Relaxed surfaces of MgWN2 (P63/mmc)

Miller indices refer to the conventional cell with roughly a = 2.9 Å, c = 10.5 Å. A slab's termination, or an adsorbate's site, needn't be the most stable one. Unless it was free, the lattice is the bulk crystal's, which may come from another functional.

A (0001) slab (2 Mg, 4 N and 2 W atoms), relaxed in r2SCAN with the first 4 atoms held:
8
Lattice="2.9094 0 0 -1.4547 2.5196 0 0 0 23.9624" pbc="T T F"
W 1.455 0.84 10.011
N 0 1.68 11.309
Mg 0 0 12.653
N 1.455 0.84 13.996
Mg 0 0 7.359
N 0 1.68 8.708
W 0 1.68 15.354
N 1.455 0.84 16.432

A (10-11) slab (20 Mg, 40 N and 20 W atoms), relaxed in r2SCAN:
80
Lattice="2.9094 0 0 0 21.7243 0 0 0 26.9944" pbc="T T F"
Mg 0 0.014 7.469
W 0 7.974 7.68
W 1.455 18.987 7.726
N 1.455 6.564 8.064
N 0 17.576 8.09
N 1.455 1.073 8.523
Mg 0 5.044 8.576
N 1.455 9.069 8.631
N 0 12.183 8.571
Mg 1.455 16.005 8.551
N 0 20.049 8.791
N 1.455 3.624 9.12
N 0 14.627 9.093
W 1.455 13.104 9.473
W 0 2.179 9.575
Mg 0 10.384 9.555
Mg 1.455 21.158 9.887
W 1.455 7.474 10.036
W 0 18.384 10.094
N 0 6.047 10.554
N 1.455 16.968 10.59
N 1.455 11.432 10.876
N 0 0.549 10.971
Mg 1.455 4.529 11.036
Mg 0 15.423 11.022
N 0 8.549 11.11
N 1.455 19.457 11.209
N 0 3.039 11.541
N 1.455 13.913 11.522
W 0 12.47 12.015
W 1.455 1.602 12.069
Mg 1.455 9.725 12.169
Mg 0 20.552 12.335
W 0 6.916 12.475
W 1.455 17.798 12.533
N 1.455 5.464 12.992
N 0 16.345 13.025
N 0 10.81 13.335
N 1.455 21.678 13.425
Mg 0 3.97 13.497
Mg 1.455 14.832 13.497
N 1.455 7.987 13.569
N 0 18.854 13.659
N 1.455 2.476 14.003
N 0 13.319 13.97
W 0 1.024 14.52
W 1.455 11.866 14.461
Mg 0 9.112 14.66
Mg 1.455 19.939 14.825
W 1.455 6.338 14.925
W 0 17.194 14.98
N 0 4.9 15.454
N 1.455 15.751 15.472
N 1.455 10.208 15.785
N 0 21.115 15.884
Mg 1.455 3.411 15.958
N 0 7.39 16.024
Mg 0 14.241 15.973
N 1.455 18.232 16.118
N 0 1.892 16.441
N 1.455 12.696 16.404
W 0 11.28 16.9
W 1.455 0.466 16.959
Mg 1.455 8.506 17.107
W 0 5.761 17.42
Mg 0 19.281 17.439
W 1.455 16.56 17.521
N 1.455 4.316 17.874
N 0 15.037 17.902
N 0 9.615 18.203
Mg 0 2.896 18.418
Mg 1.455 13.659 18.443
N 0 17.481 18.423
N 1.455 20.595 18.363
N 1.455 6.866 18.471
N 1.455 1.376 18.93
N 0 12.088 18.904
W 1.455 10.677 19.269
W 0 21.69 19.315
Mg 0 7.925 19.526
